Relaxed structures: P42/mnm MnF2(100) on R-3c Fe2O3(10-11)

3 cells of MnF2(100) on 2 of Fe2O3(10-11), with [010] along [1-210]; the film is strained by +3.2% and −3.0% in the plane and −0.1% along its normal. The learned potential PET-MAD placed the film on the substrate, for up to three pairs of terminations. DFT then relaxed up to 6 Å on each side of the interface, with the rest of the substrate held and the rest of the film rigid, and the same atoms of each slab alone.

The interface (48 F, 44 Fe, 24 Mn and 66 O atoms), relaxed in r2SCAN+rVV10:
182
Lattice="4.9925 0 0 0 9.576 0 0 0 56" pbc="T T F"
O 1.427 3.452 6.811
O 3.924 8.24 6.811
Fe 4.925 2.819 7.564
Fe 2.429 7.607 7.564
O 3.701 1.431 7.668
O 1.205 6.219 7.668
Fe 2.179 4.597 8.005
Fe 4.676 9.385 8.005
O 4.015 4.341 8.296
O 1.519 9.129 8.296
O 0.792 2.045 9.115
O 3.288 6.832 9.115
Fe 2.459 1.177 9.212
Fe 4.955 5.965 9.212
O 1.395 4.576 9.77
O 3.891 9.364 9.77
Fe 0.003 3.211 10.351
Fe 2.499 7.999 10.351
O 3.238 2.472 10.541
O 0.742 7.26 10.541
O 1.717 0.174 11.003
O 4.213 4.963 11.003
Fe 2.49 4.228 11.364
Fe 4.987 9.016 11.364
O 1.017 2.842 11.879
O 3.513 7.63 11.879
Fe 2.496 1.468 12.241
Fe 0 6.256 12.241
O 4.225 0.705 12.6
O 1.729 5.493 12.6
O 3.263 3.248 13.072
O 0.767 8.036 13.072
Fe 0 2.485 13.431
Fe 2.496 7.273 13.431
O 1.534 1.105 13.867
O 4.03 5.893 13.867
Fe 2.496 4.512 14.303
Fe 0 9.3 14.303
O 0.767 3.749 14.662
O 3.263 8.537 14.662
O 4.225 1.504 15.134
O 1.729 6.292 15.134
Fe 2.496 0.742 15.493
Fe 0 5.53 15.493
O 3.458 4.149 15.928
O 0.962 8.937 15.928
Fe 0 2.769 16.364
Fe 2.496 7.557 16.364
O 1.729 2.006 16.723
O 4.225 6.794 16.723
O 0.767 4.549 17.196
O 3.263 9.337 17.196
Fe 2.496 3.786 17.554
Fe 0 8.574 17.554
O 4.03 2.406 17.99
O 1.534 7.194 17.99
Fe 2.496 1.026 18.426
Fe 0 5.814 18.426
O 0.767 0.263 18.785
O 3.263 5.051 18.785
O 1.729 2.806 19.257
O 4.225 7.594 19.257
Fe 0 2.043 19.616
Fe 2.496 6.831 19.616
O 3.458 0.663 20.052
O 0.962 5.451 20.052
Fe 2.496 4.071 20.487
Fe 0 8.859 20.487
O 4.225 3.308 20.846
O 1.729 8.096 20.846
O 0.767 1.063 21.319
O 3.263 5.851 21.319
Fe 2.496 0.3 21.678
Fe 0 5.088 21.678
O 1.534 3.708 22.113
O 4.03 8.495 22.113
Fe 0 2.327 22.549
Fe 2.496 7.115 22.549
O 3.263 1.564 22.908
O 0.767 6.352 22.908
O 4.225 4.107 23.38
O 1.729 8.895 23.38
Fe 0.009 8.121 23.742
Fe 2.489 3.36 23.769
O 0.975 1.977 24.146
O 3.463 6.738 24.154
Fe 2.506 0.59 24.59
Fe 4.965 5.339 24.675
O 1.712 4.611 25.017
O 4.215 9.386 24.957
O 3.267 2.38 25.463
O 0.737 7.122 25.456
Fe 4.989 1.589 25.726
Fe 2.478 6.371 25.711
O 1.491 0.214 26.159
O 3.93 5.05 26.335
Fe 4.954 8.41 26.718
Fe 2.502 3.585 26.817
O 0.85 2.765 26.954
O 3.259 7.609 26.983
O 4.178 0.551 27.531
O 1.489 5.281 27.706
Fe 2.358 0.016 27.828
Fe 4.677 4.905 28.134
O 1.072 8.145 28.256
O 3.719 3.297 28.392
Fe 0.083 1.89 28.53
Fe 2.248 6.783 28.479
O 1.713 1.213 28.977
O 3.732 6.13 29.255
F 4.49 1.482 30.396
F 0.249 4.455 30.493
F 0.1 8.063 30.793
Mn 4.223 6.27 31.168
Mn 3.924 3.166 31.39
Mn 3.913 9.456 31.552
F 2.938 4.771 32.159
F 2.848 7.809 32.173
F 2.88 1.543 32.316
F 0.411 3.071 32.88
F 0.412 6.249 32.866
F 0.386 9.55 32.997
Mn 1.485 4.698 33.722
Mn 1.453 7.867 33.723
Mn 1.474 1.523 33.846
F 2.504 3.137 34.694
F 2.475 6.288 34.699
F 2.517 9.454 34.673
F 4.988 4.689 35.237
F 4.983 7.881 35.24
F 4.988 1.51 35.293
Mn 3.97 3.098 36.181
Mn 3.97 6.29 36.181
Mn 3.97 9.482 36.181
F 2.991 1.502 37.127
F 2.991 4.694 37.127
F 2.991 7.886 37.127
F 0.495 3.098 37.648
F 0.495 6.29 37.648
F 0.495 9.482 37.648
Mn 1.474 1.502 38.595
Mn 1.474 4.694 38.595
Mn 1.474 7.886 38.595
F 2.453 3.098 39.541
F 2.453 6.29 39.541
F 2.453 9.482 39.541
F 4.949 1.502 40.062
F 4.949 4.694 40.062
F 4.949 7.886 40.062
Mn 3.97 3.098 41.009
Mn 3.97 6.29 41.009
Mn 3.97 9.482 41.009
F 2.991 1.502 41.955
F 2.991 4.694 41.955
F 2.991 7.886 41.955
F 0.495 3.098 42.476
F 0.495 6.29 42.476
F 0.495 9.482 42.476
Mn 1.474 1.502 43.423
Mn 1.474 4.694 43.423
Mn 1.474 7.886 43.423
F 2.453 3.098 44.369
F 2.453 6.29 44.369
F 2.453 9.482 44.369
F 4.949 1.502 44.89
F 4.949 4.694 44.89
F 4.949 7.886 44.89
Mn 3.97 3.098 45.837
Mn 3.97 6.29 45.837
Mn 3.97 9.482 45.837
F 2.991 1.502 46.783
F 2.991 4.694 46.783
F 2.991 7.886 46.783
F 0.495 3.098 47.304
F 0.495 6.29 47.304
F 0.495 9.482 47.304
Mn 1.474 1.502 48.251
Mn 1.474 4.694 48.251
Mn 1.474 7.886 48.251
F 2.453 3.098 49.197
F 2.453 6.29 49.197
F 2.453 9.482 49.197

The strained slab of P42/mnm MnF2(100) alone (48 F and 24 Mn atoms), relaxed in r2SCAN+rVV10:
72
Lattice="4.9925 0 0 0 9.576 0 0 0 32" pbc="T T F"
F 4.77 1.492 6.601
F 4.77 4.684 6.601
F 4.77 7.875 6.601
Mn 4.039 3.087 7.548
Mn 4.039 6.279 7.548
Mn 4.039 9.472 7.548
F 2.926 1.492 8.447
F 2.926 4.684 8.447
F 2.926 7.876 8.447
F 0.475 3.09 9.043
F 0.475 6.282 9.043
F 0.475 9.474 9.043
Mn 1.49 1.494 9.967
Mn 1.49 4.686 9.967
Mn 1.49 7.878 9.967
F 2.478 3.09 10.916
F 2.477 6.282 10.916
F 2.477 9.474 10.916
F 4.971 1.493 11.426
F 4.971 4.685 11.426
F 4.971 7.877 11.426
Mn 3.965 3.089 12.379
Mn 3.965 6.281 12.379
Mn 3.965 9.473 12.379
F 2.986 1.493 13.326
F 2.986 4.685 13.326
F 2.986 7.877 13.326
F 0.489 3.089 13.846
F 0.489 6.281 13.846
F 0.489 9.473 13.846
Mn 1.468 1.493 14.793
Mn 1.468 4.685 14.793
Mn 1.468 7.877 14.793
F 2.447 3.089 15.74
F 2.447 6.281 15.74
F 2.447 9.473 15.74
F 4.943 1.493 16.26
F 4.943 4.685 16.26
F 4.943 7.877 16.26
Mn 3.965 3.089 17.207
Mn 3.965 6.281 17.207
Mn 3.965 9.473 17.207
F 2.986 1.493 18.154
F 2.986 4.685 18.154
F 2.986 7.877 18.154
F 0.489 3.089 18.674
F 0.489 6.281 18.674
F 0.489 9.473 18.674
Mn 1.468 1.493 19.621
Mn 1.468 4.685 19.621
Mn 1.468 7.877 19.621
F 2.447 3.089 20.568
F 2.447 6.281 20.568
F 2.447 9.473 20.568
F 4.943 1.493 21.088
F 4.943 4.685 21.088
F 4.943 7.877 21.088
Mn 3.965 3.089 22.035
Mn 3.965 6.281 22.035
Mn 3.965 9.473 22.035
F 2.986 1.493 22.982
F 2.986 4.685 22.982
F 2.986 7.877 22.982
F 0.489 3.089 23.502
F 0.489 6.281 23.502
F 0.489 9.473 23.502
Mn 1.468 1.493 24.449
Mn 1.468 4.685 24.449
Mn 1.468 7.877 24.449
F 2.447 3.089 25.395
F 2.447 6.281 25.395
F 2.447 9.473 25.395
